Relaxed surfaces of TiB2 (P6/mmm)

Miller indices refer to the conventional cell with roughly a = 3.0 Å, c = 3.2 Å. A slab's termination, or an adsorbate's site, needn't be the most stable one. Unless it was free, the lattice is the bulk crystal's, which may come from another functional.

A (10-12) slab (40 B and 20 Ti atoms), relaxed in r2SCAN:
60
Lattice="3.025 0 0 0 12.3015 0 0 0 28.4223" pbc="T T F"
Ti 0 0.057 7.475
B 0 2.354 7.913
B 0 8.564 7.984
B 1.512 1.632 8.175
B 1.512 7.819 8.288
Ti 1.512 3.883 8.736
Ti 1.512 10.058 8.726
B 1.512 6.261 9.108
B 1.512 0.102 9.178
B 0 5.509 9.534
B 0 11.653 9.628
Ti 0 1.672 10.126
Ti 0 7.809 10.103
B 0 4.029 10.517
B 0 10.161 10.56
B 1.512 3.275 10.992
B 1.512 9.417 11.005
Ti 1.512 5.601 11.442
Ti 1.512 11.758 11.469
B 1.512 1.794 11.938
B 1.512 7.931 11.919
B 0 1.045 12.383
B 0 7.186 12.368
Ti 0 3.377 12.838
Ti 0 9.528 12.841
B 0 5.702 13.29
B 0 11.861 13.306
B 1.512 4.96 13.747
B 1.512 11.115 13.754
Ti 1.512 1.153 14.215
Ti 1.512 7.285 14.207
B 1.512 3.478 14.676
B 1.512 9.624 14.669
B 0 2.736 15.133
B 0 8.879 15.116
Ti 0 5.061 15.584
Ti 0 11.212 15.581
B 0 7.393 16.039
B 0 1.252 16.054
B 1.512 0.507 16.503
B 1.512 6.644 16.485
Ti 1.512 2.837 16.981
Ti 1.512 8.982 16.953
B 1.512 5.163 17.431
B 1.512 11.322 17.418
B 0 4.409 17.905
B 0 10.578 17.863
Ti 0 0.629 18.32
Ti 0 6.766 18.297
B 0 9.087 18.795
B 0 2.929 18.888
B 1.512 8.336 19.244
B 1.512 2.178 19.315
Ti 1.512 4.555 19.686
Ti 1.512 10.681 19.696
B 1.512 0.619 20.134
B 1.512 6.806 20.247
B 0 12.176 20.438
B 0 6.084 20.509
Ti 0 8.382 20.948
